Relaxed structures: P63/mmc MoSe2(0001) on Fm-3m PbSe(111)

7 cells of MoSe2(0001) on 4 of PbSe(111), with [41-50] along [10-1]; the film is strained by −0.8% and −0.8% in the plane and +0.7% along its normal. The learned potential PET-MAD placed the film on the substrate, for up to three pairs of terminations. DFT then relaxed up to 6 Å on each side of the interface, with the rest of the substrate held and the rest of the film rigid, and the same atoms of each slab alone.

The strained slab of P63/mmc MoSe2(0001) alone (28 Mo and 56 Se atoms), relaxed in r2SCAN+rVV10:
84
Lattice="-8.6904 0 0 4.3452 -7.5261 0 0 0 38.4" pbc="T T F"
Se -4.2 -6.662 7.635
Se -1.096 -5.587 7.635
Se 2.007 -4.512 7.635
Se -3.579 -3.437 7.635
Se -0.476 -2.362 7.635
Se -6.062 -1.287 7.635
Se -2.959 -0.211 7.635
Mo -2.339 -7.02 9.299
Mo 0.765 -5.945 9.299
Mo -4.822 -4.87 9.299
Mo -1.718 -3.795 9.299
Mo 1.385 -2.72 9.299
Mo -4.201 -1.645 9.299
Mo -1.097 -0.569 9.299
Se -4.2 -6.663 10.964
Se -1.096 -5.588 10.964
Se 2.007 -4.512 10.964
Se -3.579 -3.437 10.964
Se -0.476 -2.362 10.964
Se -6.062 -1.287 10.964
Se -2.959 -0.212 10.964
Se -2.336 -7.024 14.226
Se 0.767 -5.949 14.226
Se -4.819 -4.873 14.226
Se -1.716 -3.798 14.226
Se 1.388 -2.723 14.226
Se -4.198 -1.648 14.226
Se -1.095 -0.573 14.226
Mo -4.198 -6.665 15.894
Mo -1.094 -5.59 15.894
Mo 2.009 -4.515 15.894
Mo -3.577 -3.439 15.894
Mo -0.474 -2.364 15.894
Mo -6.06 -1.289 15.894
Mo -2.957 -0.214 15.894
Se -2.336 -7.024 17.562
Se 0.768 -5.949 17.562
Se -4.819 -4.874 17.562
Se -1.715 -3.799 17.562
Se 1.389 -2.724 17.562
Se -4.198 -1.648 17.562
Se -1.095 -0.573 17.562
Se -4.196 -6.668 20.836
Se -1.092 -5.593 20.836
Se 2.011 -4.518 20.836
Se -3.575 -3.442 20.836
Se -0.472 -2.367 20.836
Se -6.058 -1.292 20.836
Se -2.955 -0.217 20.836
Mo -2.334 -7.027 22.502
Mo 0.769 -5.952 22.502
Mo -4.817 -4.877 22.502
Mo -1.713 -3.801 22.502
Mo 1.39 -2.726 22.502
Mo -4.196 -1.651 22.502
Mo -1.093 -0.576 22.502
Se -4.196 -6.667 24.169
Se -1.092 -5.592 24.169
Se 2.012 -4.517 24.169
Se -3.575 -3.442 24.169
Se -0.471 -2.366 24.169
Se -6.058 -1.291 24.169
Se -2.954 -0.216 24.169
Se -2.34 -7.024 27.452
Se 0.764 -5.949 27.452
Se -4.823 -4.874 27.452
Se -1.719 -3.799 27.452
Se 1.384 -2.724 27.452
Se -4.202 -1.649 27.452
Se -1.099 -0.574 27.452
Mo -4.202 -6.665 29.109
Mo -1.098 -5.59 29.109
Mo 2.006 -4.515 29.109
Mo -3.581 -3.44 29.109
Mo -0.477 -2.365 29.109
Mo -6.064 -1.29 29.109
Mo -2.96 -0.214 29.109
Se -2.339 -7.023 30.773
Se 0.765 -5.948 30.773
Se -4.822 -4.872 30.773
Se -1.718 -3.797 30.773
Se 1.385 -2.722 30.773
Se -4.201 -1.647 30.773
Se -1.098 -0.572 30.773
